Relaxed structures: In0.5Ga0.5As0.9375Sb0.0625/Al0.6875Ga0.3125As0.375Sb0.625 on InP(001)

Each layer is strained to the substrate's lattice, and an alloy is one quasirandom cell.

A superlattice of the two layers (Al18As32Ga16In14Sb16), relaxed in r2SCAN:
96
Lattice="8.3226 0 0 0 8.3226 0 0 0 35.8271" pbc="T T T"
Ga 4.142 4.102 0.624
In 0.022 4.178 0.717
In 4.143 0.045 0.76
In 0.028 8.302 0.836
As 6.115 4.145 2.097
As 2.209 4.231 2.182
As 6.228 0.01 2.308
As 2.105 8.232 2.389
Ga 2.143 6.178 3.728
In 2.102 2.131 3.767
In 6.211 2.142 3.774
In 6.182 6.177 3.752
As 0.11 6.117 5.135
As 8.32 2.19 5.301
As 4.048 6.224 5.285
As 4.153 2.082 5.364
Ga 0.041 4.204 6.674
Ga 4.125 4.164 6.663
In 0.034 8.267 6.673
Ga 4.117 8.308 6.665
As 6.226 4.243 7.963
As 2.101 4.151 8.077
As 6.115 8.23 8.072
As 2.2 0.015 8.186
Ga 6.102 6.193 9.427
Ga 2.125 2.127 9.532
In 6.209 2.117 9.525
Ga 2.197 6.204 9.45
Sb 8.306 6.237 10.812
As 0.114 2.1 10.928
As 4.153 6.121 10.931
As 4.056 2.203 11.052
In 4.124 8.286 12.425
In 0.051 0.052 12.516
Ga 4.118 4.203 12.501
In 0.037 4.127 12.56
As 6.128 4.156 13.934
As 6.225 0.02 13.954
As 2.188 4.271 14.065
As 2.112 8.22 14.088
In 2.126 2.074 15.52
In 6.192 2.078 15.52
Ga 2.098 6.259 15.549
In 6.24 6.258 15.499
As 8.321 2.053 17.045
As 0.091 6.268 17.01
As 4.083 6.285 17.013
As 4.159 2.051 17.135
Al 0.021 4.156 18.306
Al 4.143 4.195 18.324
Al 0.017 0.009 18.448
Ga 4.145 8.3 18.481
As 6.244 0.004 19.839
As 2.079 0.021 19.873
Sb 2.081 4.149 19.91
Sb 6.245 4.171 19.866
Al 6.166 1.973 21.345
Al 2.077 6.364 21.32
Al 6.246 6.364 21.313
Al 2.163 1.967 21.389
As 4.175 2.043 22.815
Sb 8.315 2.037 22.895
Sb 4.163 6.261 22.896
Sb 8.322 6.28 22.914
Al 4.169 0.129 24.345
Al 4.166 4.016 24.319
Ga 8.32 0.001 24.512
Al 8.318 4.155 24.461
Sb 2.126 0.032 25.985
Sb 6.199 0.045 25.991
Sb 2.124 4.121 26.002
Sb 6.197 4.12 26.006
Ga 2.191 6.26 27.522
Ga 6.132 6.266 27.511
Ga 2.083 2.052 27.615
Al 6.243 2.06 27.649
As 0.006 2.021 28.998
As 4.156 2.048 28.981
As 4.166 6.28 28.984
Sb 8.319 6.275 28.992
Al 4.161 4.159 30.257
Ga 4.161 0.015 30.42
Al 0 4.03 30.372
Al 0 0.111 30.56
As 2.135 0.061 31.876
As 6.186 0.068 31.887
Sb 2.123 4.132 31.88
Sb 6.2 4.119 31.889
Al 2.104 6.363 33.271
Al 6.213 6.36 33.269
Al 2.229 1.992 33.421
Al 6.091 1.99 33.457
Sb 0.017 2.025 34.837
Sb 8.32 6.298 34.794
Sb 4.158 6.205 34.884
As 4.14 2.11 34.97
